Relaxed structures: Fm-3m Pt(111) on P-62m TaN(10-10)

13 cells of Pt(111) on 6 of TaN(10-10), with [13-4] along [1-219]; the film is strained by +3.5% and +0.3% in the plane and −2.3% along its normal. The learned potential PET-MAD placed the film on the substrate, for up to three pairs of terminations. DFT then relaxed up to 6 Å on each side of the interface, with the rest of the substrate held and the rest of the film rigid, and the same atoms of each slab alone.

The interface (N54Pt78Ta54), relaxed in r2SCAN+rVV10:
186
Lattice="8.7149 5.1927 0 -8.7149 5.1927 0 0 0 38.4" pbc="T T F"
N 0.005 1.691 6.667
Ta -7.262 5.429 6.692
Ta -4.357 5.429 6.692
Ta -1.452 5.429 6.692
Ta 1.453 5.429 6.692
Ta 4.358 5.429 6.692
Ta 7.263 5.429 6.692
N -5.805 6.883 6.667
N -2.9 6.883 6.667
N 0.005 6.883 6.667
N 2.91 6.883 6.667
N 5.815 6.883 6.667
N -5.808 4.234 7.619
N -2.903 4.234 7.619
N 0.002 4.234 7.619
N 2.907 4.234 7.619
N 5.812 4.234 7.619
N 0.002 9.427 7.619
Ta -4.355 2.652 7.957
Ta -1.45 2.652 7.957
Ta 1.455 2.652 7.957
Ta 4.36 2.652 7.957
Ta -1.45 7.845 7.957
Ta 1.455 7.845 7.957
Ta 0.001 0 9.486
N -2.903 2.042 9.452
N 0.002 2.042 9.452
N 2.907 2.042 9.452
Ta -5.809 5.192 9.486
Ta -2.904 5.192 9.486
Ta 0.001 5.192 9.486
Ta 2.906 5.192 9.486
Ta 5.811 5.192 9.486
N -2.903 7.235 9.452
N 0.002 7.235 9.452
N 2.907 7.235 9.452
Ta -1.452 2.595 10.964
Ta 1.453 2.595 10.964
Ta -4.357 7.788 10.964
Ta -1.452 7.788 10.964
Ta 1.453 7.788 10.964
Ta 4.358 7.788 10.964
N -5.81 4.173 11.242
N -2.905 4.173 11.242
N 0 4.173 11.242
N 2.905 4.173 11.242
N 5.81 4.173 11.242
N 0 9.366 11.242
N 0 1.577 12.207
N -5.81 6.769 12.207
N -2.905 6.769 12.207
N 0 6.769 12.207
N 2.905 6.769 12.207
N 5.81 6.769 12.207
Ta -7.263 5.193 12.474
Ta -4.358 5.193 12.474
Ta -1.453 5.193 12.474
Ta 1.452 5.193 12.474
Ta 4.357 5.193 12.474
Ta 7.262 5.193 12.474
Ta -2.904 2.611 13.949
Ta 0.003 2.602 13.968
Ta 2.907 2.603 13.969
N -5.822 4.648 13.969
N 0.004 4.64 13.958
N 2.912 4.635 13.964
N 5.817 4.632 13.979
N -2.908 4.65 13.953
Ta -2.903 7.799 13.97
Ta -0.003 7.803 13.971
Ta 2.896 7.806 13.954
N -0.006 9.832 13.986
Ta -1.451 5.23 15.441
Ta -7.273 5.199 15.501
Ta -4.366 5.225 15.455
Ta 1.458 5.222 15.454
Ta 4.367 5.197 15.48
Ta 7.261 5.187 15.514
N 0.005 1.579 15.725
N -5.803 6.785 15.729
N -2.897 6.796 15.728
N -0.011 6.789 15.725
N 2.89 6.779 15.687
N 5.813 6.767 15.674
N -2.919 4.199 16.628
N -5.83 4.203 16.717
N 0.015 4.226 16.678
N 2.934 4.213 16.723
N 5.825 4.214 16.817
N -0.019 9.396 16.819
Ta -1.456 2.634 16.922
Ta 4.351 7.785 16.895
Ta 1.471 2.64 16.958
Ta -4.345 7.778 17.014
Ta 1.427 7.75 17.007
Ta -1.455 7.734 17.067
N -2.943 2.218 18.277
N 2.909 7.206 18.304
N 2.914 2.132 18.404
N 0.009 2.293 18.389
Ta -2.957 5.122 18.437
Ta -5.865 5.332 18.432
N -0.019 6.966 18.366
N -2.905 7.089 18.392
Ta -0.044 0.292 18.479
Ta 2.989 5.274 18.492
Ta 5.829 5.472 18.519
Ta -0.003 4.981 18.59
Pt 2.117 8.411 19.832
Pt -1.349 9.272 20.362
Pt 3.046 2.122 20.525
Pt 0.501 3 20.49
Pt 4.597 4.315 20.516
Pt -4.477 4.607 20.537
Pt -2.899 7.029 20.51
Pt -0.072 6.971 20.461
Pt -1.808 4.285 20.591
Pt 4.378 6.979 20.647
Pt -1.707 1.479 20.708
Pt 1.918 5.219 20.732
Pt -7.653 5.449 20.744
Pt 4.611 2.832 22.816
Pt -5.471 3.275 22.768
Pt 1.927 3.535 22.826
Pt 6.544 4.957 22.849
Pt -3.306 5.318 22.841
Pt -1.405 7.385 22.776
Pt -0.044 1.629 22.912
Pt -2.76 2.609 22.858
Pt -0.609 4.566 22.906
Pt 3.839 5.655 22.885
Pt -6.015 5.981 22.866
Pt 1.226 6.628 22.875
Pt 0.549 9.269 22.895
Pt 3.496 4.082 25.034
Pt -2.557 8.508 25.034
Pt 1.503 2.072 25.087
Pt -1.184 2.919 25.07
Pt -3.871 3.728 25.055
Pt -6.544 4.485 25.073
Pt 0.875 4.894 25.093
Pt 8.161 5.298 25.102
Pt -1.83 5.719 25.072
Pt 5.488 6.133 25.069
Pt -4.519 6.491 25.087
Pt 2.824 6.92 25.076
Pt 0.113 7.703 25.093
Pt -1.628 1.319 27.261
Pt 3.065 2.517 27.261
Pt 0.383 3.316 27.261
Pt -2.298 4.115 27.261
Pt 5.076 4.514 27.261
Pt -4.98 4.914 27.261
Pt 2.395 5.313 27.261
Pt -7.661 5.713 27.261
Pt -0.287 6.112 27.261
Pt -2.969 6.911 27.261
Pt 4.406 7.311 27.261
Pt 1.724 8.11 27.261
Pt -0.957 8.908 27.261
Pt -0.049 1.731 29.453
Pt -2.73 2.53 29.453
Pt 4.644 2.929 29.453
Pt -5.412 3.328 29.453
Pt 1.963 3.728 29.453
Pt -0.719 4.527 29.453
Pt 6.655 4.926 29.453
Pt -3.4 5.326 29.453
Pt 3.974 5.725 29.453
Pt -6.082 6.125 29.453
Pt 1.292 6.524 29.453
Pt -1.389 7.323 29.453
Pt 0.622 9.32 29.453
Pt 1.53 2.142 31.686
Pt -1.151 2.941 31.686
Pt -3.833 3.74 31.686
Pt 3.541 4.139 31.686
Pt -6.514 4.538 31.686
Pt 0.86 4.938 31.686
Pt 8.234 5.337 31.686
Pt -1.822 5.737 31.686
Pt 5.553 6.136 31.686
Pt -4.503 6.536 31.686
Pt 2.871 6.935 31.686
Pt 0.189 7.734 31.686
Pt -2.492 8.533 31.686

The strained slab of Fm-3m Pt(111) alone (Pt78), relaxed in r2SCAN+rVV10:
78
Lattice="8.7149 5.1927 0 -8.7149 5.1927 0 0 0 25.6" pbc="T T F"
Pt -1.56 1.134 7.304
Pt 3.133 2.331 7.305
Pt 0.451 3.129 7.304
Pt -2.231 3.928 7.304
Pt 5.143 4.33 7.305
Pt -4.912 4.727 7.304
Pt 2.461 5.127 7.305
Pt -7.593 5.528 7.304
Pt -0.22 5.926 7.305
Pt -2.901 6.726 7.305
Pt 4.473 7.124 7.304
Pt 1.791 7.923 7.305
Pt -0.89 8.724 7.305
Pt 0.033 1.546 9.539
Pt -2.649 2.345 9.539
Pt 2.044 3.544 9.539
Pt -0.638 4.342 9.539
Pt 6.737 4.742 9.539
Pt -3.319 5.141 9.538
Pt 4.054 5.541 9.539
Pt -6 5.94 9.539
Pt 1.373 6.34 9.539
Pt -1.308 7.139 9.538
Pt -3.989 7.938 9.539
Pt 3.385 8.337 9.539
Pt 0.704 9.136 9.539
Pt 1.619 1.969 11.72
Pt -1.063 2.768 11.72
Pt -3.744 3.567 11.72
Pt 3.63 3.966 11.721
Pt -6.426 4.366 11.72
Pt 0.948 4.765 11.72
Pt 8.323 5.164 11.721
Pt -1.733 5.564 11.72
Pt 5.641 5.963 11.721
Pt -4.415 6.363 11.72
Pt 2.959 6.763 11.72
Pt 0.278 7.561 11.72
Pt -2.404 8.36 11.72
Pt -1.494 1.187 13.898
Pt 3.199 2.386 13.898
Pt 0.517 3.185 13.898
Pt -2.164 3.983 13.898
Pt 5.21 4.383 13.898
Pt -4.846 4.782 13.898
Pt 2.529 5.182 13.898
Pt -7.527 5.581 13.898
Pt -0.153 5.981 13.898
Pt -2.834 6.78 13.898
Pt 4.54 7.179 13.898
Pt 1.858 7.978 13.898
Pt -0.823 8.777 13.898
Pt 0.086 1.599 16.09
Pt -2.596 2.398 16.09
Pt -5.277 3.197 16.09
Pt 2.097 3.596 16.09
Pt -0.585 4.395 16.09
Pt 6.789 4.795 16.09
Pt -3.266 5.194 16.09
Pt 4.108 5.594 16.09
Pt -5.948 5.993 16.09
Pt 1.426 6.392 16.09
Pt -1.255 7.191 16.09
Pt -3.937 7.99 16.09
Pt 0.756 9.188 16.09
Pt 1.664 2.01 18.323
Pt -1.017 2.809 18.323
Pt -3.699 3.608 18.323
Pt 3.675 4.007 18.323
Pt -6.38 4.407 18.323
Pt 0.994 4.806 18.323
Pt 8.368 5.206 18.323
Pt -1.688 5.605 18.323
Pt 5.687 6.005 18.323
Pt -4.369 6.404 18.323
Pt 3.005 6.804 18.323
Pt 0.324 7.602 18.323
Pt -2.358 8.401 18.323

The interface (N54Pt78Ta54), relaxed in r2SCAN+rVV10:
186
Lattice="8.7149 5.1927 0 -8.7149 5.1927 0 0 0 38.4" pbc="T T F"
Ta -2.898 2.646 6.572
Ta 0.007 2.646 6.572
Ta 2.912 2.646 6.572
Ta -2.898 7.839 6.572
Ta 0.007 7.839 6.572
Ta 2.912 7.839 6.572
N -5.807 4.528 6.71
N -2.902 4.528 6.71
N 0.003 4.528 6.71
N 2.908 4.528 6.71
N 5.813 4.528 6.71
N 0.003 9.721 6.71
Ta -7.259 5.159 8.066
Ta -4.354 5.159 8.066
Ta -1.449 5.159 8.066
Ta 1.456 5.159 8.066
Ta 4.361 5.159 8.066
Ta 7.266 5.159 8.066
N 0.003 1.628 8.292
N -5.807 6.821 8.292
N -2.902 6.821 8.292
N 0.003 6.821 8.292
N 2.908 6.821 8.292
N 5.813 6.821 8.292
N -5.807 4.198 9.378
N -2.902 4.198 9.378
N 0.003 4.198 9.378
N 2.908 4.198 9.378
N 5.813 4.198 9.378
N 0.003 9.39 9.378
Ta -4.355 2.612 9.601
Ta -1.45 2.612 9.601
Ta 1.455 2.612 9.601
Ta 4.36 2.612 9.601
Ta -1.45 7.804 9.601
Ta 1.455 7.804 9.601
Ta 0.002 0.012 11.117
N -2.903 2.032 11.096
N 0.002 2.032 11.096
N 2.907 2.032 11.096
Ta -5.808 5.205 11.117
Ta -2.903 5.205 11.117
Ta 0.002 5.205 11.117
Ta 2.907 5.205 11.117
Ta 5.812 5.205 11.117
N -2.903 7.225 11.096
N 0.002 7.225 11.096
N 2.907 7.225 11.096
Ta -4.357 2.596 12.608
Ta -1.453 2.596 12.608
Ta 1.453 2.596 12.608
Ta 4.357 2.596 12.608
Ta -1.452 7.789 12.608
Ta 1.452 7.789 12.608
N -5.81 4.173 12.875
N -2.905 4.173 12.875
N 0 4.173 12.875
N 2.905 4.173 12.875
N 5.81 4.173 12.875
N 0 9.366 12.875
N 0.004 1.578 13.835
N -5.805 6.772 13.847
N 2.901 6.78 13.848
N 5.81 6.775 13.835
N -2.905 6.774 13.857
N -0.003 6.779 13.862
Ta -7.257 5.191 14.098
Ta -4.355 5.191 14.119
Ta -1.453 5.193 14.12
Ta 1.446 5.2 14.107
Ta 4.354 5.202 14.082
Ta 7.264 5.194 14.082
N 5.805 4.619 15.54
Ta -2.896 2.569 15.625
Ta -0.003 2.571 15.616
Ta 2.896 2.593 15.623
N -5.806 4.607 15.6
N -2.906 4.617 15.62
N 0.001 4.625 15.617
N 2.9 4.647 15.562
N 0.006 9.799 15.552
Ta -2.907 7.763 15.65
Ta 0.002 7.756 15.667
Ta 2.912 7.759 15.651
Ta 7.26 5.142 17.029
Ta 4.357 5.164 17.049
Ta -7.279 5.134 17.076
Ta -4.367 5.171 17.124
Ta -1.445 5.163 17.113
Ta 1.465 5.187 17.118
N 0 1.494 17.372
N -5.832 6.717 17.375
N -2.916 6.71 17.446
N 5.829 6.705 17.392
N -0.009 6.713 17.461
N 2.934 6.747 17.456
N 2.897 4.114 18.148
N 5.773 4.117 18.156
N -0.013 9.279 18.189
N -2.863 4.133 18.338
N 0.004 4.114 18.327
N -5.796 4.17 18.337
Ta 1.433 2.602 18.517
Ta -1.411 2.547 18.557
Ta -4.283 2.622 18.572
Ta 4.295 2.664 18.551
Ta -1.495 7.868 18.564
Ta 1.447 7.787 18.673
Pt -5.314 5.351 20.116
Pt -2.683 4.576 20.427
Pt -0.013 4.048 20.521
Pt 1.913 5.828 20.509
Pt 0.234 1.271 20.582
Pt -2.576 1.731 20.684
Pt 4.418 4.795 20.692
Pt -0.594 6.784 20.673
Pt -3.263 7.306 20.731
Pt 2.641 2.715 20.779
Pt 7.15 4.303 20.824
Pt 3.562 7.832 20.904
Pt 1.156 9.054 20.898
Pt -1.365 5.086 22.789
Pt -4.083 5.796 22.813
Pt -0.749 2.374 22.897
Pt 1.356 4.213 22.871
Pt 1.97 1.437 23
Pt -3.42 3.111 22.961
Pt 4.082 3.378 23.01
Pt 5.979 5.489 23.018
Pt 3.317 6.148 22.982
Pt 0.742 7.094 22.987
Pt -1.931 7.857 23.029
Pt -6.062 3.942 23.087
Pt -0.068 10.006 23.064
Pt 0.2 5.452 25.115
Pt -2.453 6.253 25.123
Pt -1.167 0.765 25.207
Pt 0.864 2.701 25.175
Pt -1.811 3.526 25.154
Pt 5.598 3.877 25.22
Pt -4.479 4.311 25.204
Pt 2.875 4.633 25.18
Pt -7.189 5.113 25.235
Pt 4.88 6.701 25.184
Pt -5.117 7.056 25.181
Pt 2.237 7.45 25.207
Pt -0.423 8.277 25.214
Pt 0.443 1.104 27.373
Pt -2.238 1.903 27.373
Pt 2.454 3.101 27.373
Pt -0.227 3.9 27.373
Pt 7.147 4.3 27.373
Pt -2.909 4.699 27.373
Pt 4.466 5.098 27.373
Pt -5.59 5.498 27.373
Pt 1.784 5.897 27.373
Pt -0.897 6.696 27.373
Pt -3.579 7.495 27.373
Pt 3.795 7.895 27.373
Pt 1.114 8.694 27.373
Pt 2.023 1.516 29.566
Pt -0.659 2.315 29.566
Pt -3.341 3.114 29.566
Pt 4.034 3.513 29.566
Pt -6.022 3.912 29.566
Pt 1.352 4.312 29.566
Pt -1.329 5.111 29.566
Pt 6.045 5.51 29.566
Pt -4.011 5.91 29.566
Pt 3.363 6.309 29.566
Pt 0.682 7.108 29.566
Pt -2 7.907 29.566
Pt 0.011 9.904 29.566
Pt -1.091 0.729 31.799
Pt 0.92 2.726 31.799
Pt -1.762 3.525 31.799
Pt 5.612 3.924 31.799
Pt -4.443 4.324 31.799
Pt 2.931 4.723 31.799
Pt -7.125 5.122 31.799
Pt 0.249 5.522 31.799
Pt -2.432 6.321 31.799
Pt 4.942 6.72 31.799
Pt -5.114 7.12 31.799
Pt 2.261 7.519 31.799
Pt -0.421 8.318 31.799

The interface (N54Pt78Ta54), relaxed in r2SCAN+rVV10:
186
Lattice="8.7149 5.1927 0 -8.7149 5.1927 0 0 0 40.32" pbc="T T F"
N -5.805 4.114 7.391
N -2.9 4.114 7.391
N 0.005 4.114 7.391
N 2.91 4.114 7.391
N 5.815 4.114 7.391
N 0.005 9.307 7.391
Ta -4.353 2.806 7.771
Ta -1.448 2.806 7.771
Ta 1.457 2.806 7.771
Ta 4.362 2.806 7.771
Ta -1.448 7.999 7.771
Ta 1.457 7.999 7.771
Ta 0.001 0.018 9.046
Ta -5.809 5.211 9.046
Ta -2.904 5.211 9.046
Ta 0.001 5.211 9.046
Ta 2.906 5.21 9.046
Ta 5.811 5.21 9.046
N -2.901 2.041 9.136
N 0.004 2.041 9.136
N 2.909 2.041 9.136
N -2.901 7.234 9.136
N 0.004 7.234 9.136
N 2.909 7.234 9.136
Ta -4.356 2.601 10.639
Ta -1.451 2.601 10.639
Ta 1.454 2.6 10.639
Ta 4.359 2.6 10.639
Ta -1.451 7.793 10.639
Ta 1.454 7.793 10.639
N -5.809 4.197 10.841
N -2.904 4.197 10.841
N 0.001 4.197 10.841
N 2.906 4.197 10.841
N 5.811 4.197 10.841
N 0.001 9.389 10.841
N 0.001 1.585 11.867
N -5.809 6.778 11.867
N -2.904 6.778 11.867
N 0.001 6.778 11.867
N 2.906 6.778 11.867
N 5.811 6.778 11.867
Ta -7.262 5.196 12.108
Ta -4.357 5.196 12.108
Ta -1.452 5.196 12.108
Ta 1.453 5.196 12.108
Ta 4.358 5.196 12.108
Ta 7.263 5.196 12.108
Ta -2.905 2.596 13.621
Ta 0 2.596 13.621
Ta 2.905 2.596 13.621
N -5.81 4.636 13.621
N -2.905 4.636 13.621
N 0 4.636 13.621
N 2.905 4.636 13.621
N 5.81 4.636 13.621
Ta -2.905 7.789 13.621
Ta 0 7.789 13.621
Ta 2.905 7.789 13.621
N 0 9.829 13.621
Ta -7.261 5.191 15.118
Ta -4.356 5.19 15.124
Ta -1.454 5.189 15.116
Ta 1.453 5.19 15.117
Ta 4.357 5.191 15.122
Ta 7.26 5.191 15.116
N 0.001 1.569 15.374
N -5.808 6.764 15.377
N -2.908 6.766 15.382
N -0.001 6.768 15.379
N 2.907 6.766 15.383
N 5.809 6.765 15.379
N -0.005 4.167 16.332
N 2.905 4.17 16.346
N -0.002 9.378 16.34
N -5.801 4.181 16.361
N -2.899 4.179 16.367
N 5.804 4.182 16.367
Ta -1.45 2.579 16.606
Ta 1.454 2.579 16.608
Ta -4.363 7.78 16.616
Ta -1.46 7.798 16.604
Ta 1.457 7.799 16.603
Ta 4.362 7.782 16.615
Ta 0.003 0.003 18.116
N -2.896 2.024 18.123
N 0.018 2.024 18.121
N 2.896 2.026 18.125
Ta -5.796 5.193 18.141
Ta -2.924 5.211 18.136
Ta 2.912 5.225 18.097
Ta 0.025 5.272 18.054
N -2.924 7.234 18.127
N 2.908 7.249 18.145
N -0.007 7.31 18.089
Ta 5.799 5.199 18.155
Ta -4.33 2.673 19.612
Ta -1.406 2.7 19.578
Ta 1.47 2.745 19.601
Ta 4.301 2.662 19.622
Ta -1.488 7.921 19.596
Ta 1.418 7.885 19.605
N 0.017 4.187 19.667
N -5.772 4.106 19.813
N -2.89 4.096 19.769
N 5.723 4.119 19.824
N 2.856 4.211 19.776
N 0.043 9.359 19.813
Pt -0.347 5.857 20.82
Pt 6.769 6.323 21.587
Pt -3.238 6.538 21.628
Pt 2.788 1.738 21.701
Pt -2.356 3.998 21.749
Pt -8.268 4.983 21.667
Pt 5.185 4.162 21.818
Pt -5.366 4.325 21.802
Pt 2.334 4.511 21.775
Pt 4.12 6.704 21.82
Pt 0.206 2.594 21.912
Pt 1.551 7.306 22.071
Pt -1.1 8.079 22.151
Pt -0.286 0.989 24.044
Pt -2.948 1.888 24.044
Pt -0.995 3.818 24.026
Pt -3.693 4.684 24.005
Pt -6.336 5.456 24.043
Pt 1.046 5.612 24.049
Pt -4.245 7.459 24.037
Pt 1.78 2.978 24.1
Pt 3.818 4.999 24.062
Pt -1.626 6.479 24.121
Pt 6.506 4.268 24.154
Pt 3.113 7.848 24.156
Pt 0.479 8.621 24.211
Pt 1.317 1.42 26.296
Pt -1.371 2.206 26.289
Pt -4.034 3.028 26.305
Pt 3.338 3.417 26.305
Pt 0.619 4.178 26.299
Pt -2.063 4.98 26.292
Pt 5.323 5.434 26.302
Pt -4.717 5.837 26.28
Pt 2.649 6.186 26.277
Pt -0.005 6.958 26.287
Pt -2.689 7.806 26.314
Pt -0.687 9.825 26.333
Pt 2.014 9.032 26.35
Pt 2.895 1.828 28.492
Pt 0.213 2.627 28.492
Pt -2.468 3.426 28.492
Pt 4.906 3.825 28.492
Pt -5.15 4.225 28.492
Pt 2.224 4.624 28.492
Pt -7.831 5.023 28.492
Pt -0.457 5.423 28.492
Pt 6.917 5.822 28.492
Pt -3.139 6.222 28.492
Pt 4.236 6.621 28.492
Pt 1.554 7.42 28.492
Pt -1.127 8.219 28.492
Pt -0.219 1.041 30.684
Pt -2.9 1.84 30.684
Pt 1.793 3.038 30.684
Pt -0.889 3.837 30.684
Pt 6.485 4.237 30.684
Pt -3.57 4.636 30.684
Pt 3.804 5.036 30.684
Pt -6.252 5.435 30.684
Pt 1.122 5.835 30.684
Pt -1.559 6.633 30.684
Pt -4.241 7.432 30.684
Pt 3.133 7.832 30.684
Pt 0.452 8.631 30.684
Pt 1.36 1.452 32.917
Pt -1.321 2.251 32.917
Pt -4.003 3.05 32.917
Pt 3.371 3.45 32.917
Pt 0.69 4.248 32.917
Pt -1.992 5.047 32.917
Pt 5.382 5.447 32.917
Pt -4.673 5.846 32.917
Pt 2.701 6.246 32.917
Pt 0.019 7.045 32.917
Pt -2.662 7.843 32.917
Pt 2.031 9.042 32.917
Pt -0.651 9.841 32.917
